Relaxed structures: Ba2ScBiO2Te3

In Ba2ScBiO2Te3, every Sc atom was replaced by P, As, Y or Sb. Each began in the structure of Ba2ScBiO2Te3, and the atoms and the lattice relaxed within its symmetry.

Ba2BiPO2Te3 (Cm), unstable to distortion according to a learned potential, relaxed in PBEsol (VASP):
{"group": "Cm", "cell": {"a": 14.178, "b": 4.223, "c": 9.748, "beta": 122.45}, "sites": [["Ba", "2a", 0.1059, 0, 0.4088], ["Ba", "2a", 0.3954, 0.5, 0.5974], ["Bi", "2a", 0.3223, 0, 0.872], ["O", "2a", 0.1851, 0.5, 0.3303], ["O", "2a", 0.3111, 0, 0.6404], ["P", "2a", 0.1857, 0.5, 0.1683], ["Te", "2a", 0.0182, 0, 0.0072], ["Te", "2a", 0.1344, 0.5, 0.7296], ["Te", "2a", 0.3419, 0, 0.2461]]}

Ba2BiAsO2Te3 (Cm), relaxed in PBEsol (VASP):
{"group": "Cm", "cell": {"a": 14.255, "b": 4.252, "c": 9.764, "beta": 122.13}, "sites": [["As", "2a", 0.1847, 0.5, 0.1565], ["Ba", "2a", 0.1089, 0, 0.4081], ["Ba", "2a", 0.3922, 0.5, 0.5936], ["Bi", "2a", 0.3194, 0, 0.8695], ["O", "2a", 0.1853, 0.5, 0.3399], ["O", "2a", 0.3121, 0, 0.6425], ["Te", "2a", 0.0137, 0, 0.0043], ["Te", "2a", 0.1359, 0.5, 0.7366], ["Te", "2a", 0.3479, 0, 0.249]]}

Ba2YBiO2Te3 (Cm), relaxed in PBEsol (VASP):
{"group": "Cm", "cell": {"a": 14.369, "b": 4.32, "c": 9.758, "beta": 121.47}, "sites": [["Ba", "2a", 0.1092, 0, 0.4062], ["Ba", "2a", 0.3836, 0.5, 0.5868], ["Bi", "2a", 0.3171, 0, 0.8685], ["O", "2a", 0.1851, 0.5, 0.345], ["O", "2a", 0.3094, 0, 0.6431], ["Te", "2a", 0.0062, 0, 0.9972], ["Te", "2a", 0.1399, 0.5, 0.7594], ["Te", "2a", 0.3637, 0, 0.2565], ["Y", "2a", 0.1859, 0.5, 0.1374]]}

Ba2BiSbO2Te3 (Cm), relaxed in PBEsol (VASP):
{"group": "Cm", "cell": {"a": 14.39, "b": 4.317, "c": 9.819, "beta": 121.7}, "sites": [["Ba", "2a", 0.1129, 0, 0.4094], ["Ba", "2a", 0.3891, 0.5, 0.5939], ["Bi", "2a", 0.3153, 0, 0.8659], ["O", "2a", 0.1872, 0.5, 0.3472], ["O", "2a", 0.3126, 0, 0.6452], ["Sb", "2a", 0.1851, 0.5, 0.1423], ["Te", "2a", 0.0035, 0, 0.0023], ["Te", "2a", 0.135, 0.5, 0.7348], ["Te", "2a", 0.3592, 0, 0.2591]]}

Ba2YBiO2Te3 (Cm), held on the lattice of Ba2ScBiO2Te3, relaxed in r2SCAN (VASP):
{"group": "Cm", "cell": {"a": 14.447, "b": 4.316, "c": 9.888, "beta": 122.05}, "sites": [["Ba", "2a", 0.1145, 0, 0.4122], ["Ba", "2a", 0.3926, 0.5, 0.5955], ["Bi", "2a", 0.1836, 0.5, 0.1341], ["O", "2a", 0.1909, 0.5, 0.354], ["O", "2a", 0.3145, 0, 0.6561], ["Te", "2a", 0.1352, 0.5, 0.7414], ["Te", "2a", 0.3609, 0, 0.2421], ["Te", "2a", 0.4941, 0.5, 0.0031], ["Y", "2a", 0.3138, 0, 0.8614]]}

Ba2YBiO2Te3 (Cm), held on the lattice of Ba2ScBiO2Te3, relaxed in PBEsol (VASP):
{"group": "Cm", "cell": {"a": 14.22, "b": 4.256, "c": 9.667, "beta": 121.62}, "sites": [["Ba", "2a", 0.1141, 0, 0.413], ["Ba", "2a", 0.3917, 0.5, 0.5927], ["Bi", "2a", 0.1834, 0.5, 0.1298], ["O", "2a", 0.1899, 0.5, 0.3562], ["O", "2a", 0.3146, 0, 0.6551], ["Te", "2a", 0.134, 0.5, 0.7432], ["Te", "2a", 0.3639, 0, 0.2436], ["Te", "2a", 0.4945, 0.5, 0.0022], ["Y", "2a", 0.3139, 0, 0.8643]]}
